Relaxed structures: Pmmn Ag3Sn(100) on Fd-3m ZnGa2O4(111)

2 cells of Ag3Sn(100) on 2 of ZnGa2O4(111), with [010] along [1-10]; the film is strained by −1.3% and −2.3% in the plane and +2.4% along its normal. The learned potential PET-MAD placed the film on the substrate, for up to three pairs of terminations. DFT then relaxed up to 6 Å on each side of the interface, with the rest of the substrate held and the rest of the film rigid, and the same atoms of each slab alone.

The interface (30 Ag, 32 Ga, 64 O, 10 Sn and 16 Zn atoms), relaxed in r2SCAN+rVV10:
152
Lattice="-2.9424 5.0964 0 -8.8272 -5.0964 0 0 0 44.8" pbc="T T F"
Ga -5.886 3.393 7.187
Zn -5.973 -3.449 7.887
Zn -2.861 1.744 7.921
O -2.982 -0.127 8.031
O -7.248 2.604 8.049
O -4.54 2.577 8.04
O -10.18 -2.481 8.249
O -7.443 -2.467 8.206
O -8.798 -0.116 8.207
O -0.044 -0.025 8.339
O -5.845 0.022 8.355
Ga -8.789 -3.37 9.198
Ga -7.383 -0.867 9.179
Ga -10.254 -0.83 9.196
Ga -4.491 -0.826 9.383
Ga -5.906 1.618 9.383
Ga -4.317 4.302 9.412
O -2.935 -1.694 10.23
O -8.808 -1.688 10.336
O -7.503 -4.332 10.475
O -5.855 -1.556 10.512
O -7.217 0.804 10.514
O -4.504 0.796 10.49
O -1.366 0.766 10.515
O -2.961 3.531 10.516
Zn -5.932 -3.425 11.142
Zn -2.898 1.725 11.177
Ga -8.792 -5.076 11.718
Ga -5.921 -0.02 11.744
Zn -8.835 -1.703 12.265
Zn -2.934 -1.694 12.323
O -8.827 -3.553 12.994
O -10.433 -0.772 12.994
O -7.222 -0.772 12.994
O -4.548 -0.772 12.994
O -1.337 -0.772 12.994
O -5.885 1.544 12.994
O -5.885 -3.398 13.103
O -2.942 1.699 13.103
Ga -7.356 -4.247 14.14
Ga -5.885 -1.699 14.14
Ga -7.356 0.849 14.14
Ga -4.414 0.849 14.14
Ga -1.471 0.849 14.14
Ga -2.942 3.398 14.14
O -5.885 0 15.177
O 0 0 15.177
O -7.222 -2.626 15.287
O -4.548 -2.626 15.287
O -8.827 0.155 15.287
O -2.942 0.155 15.287
O -4.279 2.471 15.287
O -1.606 2.471 15.287
Zn -8.827 -1.699 15.942
Zn -2.942 -1.699 15.942
Ga -5.885 -3.398 16.543
Ga -2.942 1.699 16.543
Zn -5.885 0 17.143
Zn 0 0 17.143
O -7.222 -4.169 17.799
O -5.885 -1.854 17.799
O -7.49 0.927 17.799
O -4.279 0.927 17.799
O -1.605 0.927 17.799
O -2.942 3.243 17.799
O -8.827 -1.699 17.908
O -2.942 -1.699 17.908
Ga -7.356 -2.548 18.945
Ga -4.414 -2.548 18.945
Ga -8.827 0 18.945
Ga -2.942 0 18.945
Ga -4.414 2.548 18.945
Ga -1.471 2.548 18.945
O -5.885 -3.398 19.982
O -2.942 1.699 19.982
O -8.827 -3.243 20.091
O -10.164 -0.927 20.091
O -7.49 -0.927 20.091
O -4.279 -0.927 20.091
O -1.605 -0.927 20.091
O -5.885 1.854 20.091
Zn -5.892 -0.004 20.672
Zn -8.817 -5.09 20.796
Ga -2.913 -1.681 21.318
Ga -8.865 -1.721 21.352
Zn -5.923 -3.419 21.922
Zn -2.915 1.715 21.942
O -10.164 -2.47 22.629
O -7.512 -2.499 22.595
O -4.285 -2.473 22.556
O -8.863 -0.159 22.595
O -2.923 -0.159 22.603
O -5.898 -0.007 22.636
O -4.543 2.646 22.603
O -8.803 -5.081 22.783
Ga -7.412 -0.881 23.646
Ga -4.414 -0.845 23.615
Ga -5.882 1.697 23.615
Ga -1.433 -0.826 23.841
Ga -8.852 -3.401 23.861
Ga -10.314 -0.868 23.861
O -8.802 -1.684 24.807
O -2.99 -1.726 24.8
O -5.882 -1.53 24.759
O -4.59 0.748 24.799
O -7.209 0.769 24.76
O -1.389 0.785 24.886
O -2.958 3.502 24.886
O -7.403 -4.273 24.952
Zn -2.979 1.679 25.3
Zn -5.753 -3.32 25.407
Ga -5.939 -0.031 25.954
Sn -2.995 -1.729 26.966
Sn -7.591 -4.383 27.137
Ag -8.918 -1.751 27.255
Ag -1.567 0.774 27.537
Ag -3.054 3.352 27.539
Ag -5.944 -1.829 27.83
Ag -4.446 0.832 27.85
Ag -7.497 0.864 27.831
Ag -8.881 -3.432 29.95
Ag -10.356 -0.877 29.957
Sn -7.453 -0.904 30.097
Ag -1.49 -0.859 30.07
Sn -2.969 1.683 30.075
Ag -5.956 -3.438 30.185
Ag -4.465 -0.912 30.161
Ag -5.965 1.686 30.162
Sn -7.434 -4.292 32.551
Ag -8.911 -1.749 32.551
Ag -5.944 -1.728 32.551
Sn -3.021 -1.744 32.551
Ag -7.414 0.816 32.551
Ag -4.498 0.799 32.551
Ag -1.531 0.821 32.551
Ag -3 3.365 32.551
Ag -8.871 -3.459 35.017
Ag -5.964 -3.438 35.007
Ag -10.376 -0.851 35.014
Sn -7.402 -0.868 34.986
Ag -4.457 -0.911 35.017
Ag -1.551 -0.89 35.007
Ag -5.962 1.697 35.014
Sn -2.988 1.68 34.986
Ag -8.923 -1.75 37.434
Ag -5.951 -1.746 37.405
Ag -7.433 0.818 37.404
Ag -4.509 0.798 37.434
Ag -1.537 0.802 37.405
Ag -3.02 3.366 37.404
Sn -7.444 -4.294 37.665
Sn -3.03 -1.746 37.665

The strained slab of Pmmn Ag3Sn(100) alone (30 Ag and 10 Sn atoms), relaxed in r2SCAN+rVV10:
40
Lattice="-2.9424 5.0964 0 -8.8272 -5.0964 0 0 0 24" pbc="T T F"
Sn -7.455 -4.303 6.988
Sn -3.041 -1.755 6.988
Ag -8.941 -1.763 7.095
Ag -5.968 -1.757 7.112
Ag -7.448 0.807 7.112
Ag -4.527 0.785 7.095
Ag -1.554 0.792 7.112
Ag -3.034 3.356 7.112
Ag -8.891 -3.461 9.541
Ag -5.956 -3.438 9.55
Ag -10.385 -0.873 9.542
Sn -7.419 -0.885 9.543
Ag -4.477 -0.912 9.541
Ag -1.543 -0.89 9.549
Ag -5.972 1.676 9.542
Sn -3.005 1.663 9.543
Sn -7.447 -4.3 12.002
Ag -8.924 -1.757 12.002
Sn -3.033 -1.752 12.002
Ag -5.957 -1.736 12.002
Ag -7.426 0.808 12.002
Ag -4.51 0.791 12.002
Ag -1.543 0.813 12.002
Ag -3.012 3.356 12.002
Sn -7.414 -0.876 14.437
Sn -3.001 1.672 14.437
Ag -8.883 -3.467 14.468
Ag -5.977 -3.446 14.458
Ag -10.388 -0.86 14.465
Ag -4.47 -0.919 14.468
Ag -1.563 -0.898 14.458
Ag -5.975 1.689 14.465
Ag -8.935 -1.758 16.884
Ag -5.963 -1.755 16.856
Ag -7.446 0.81 16.855
Ag -4.522 0.79 16.884
Ag -1.55 0.794 16.856
Ag -3.032 3.358 16.855
Sn -7.456 -4.302 17.116
Sn -3.042 -1.754 17.116
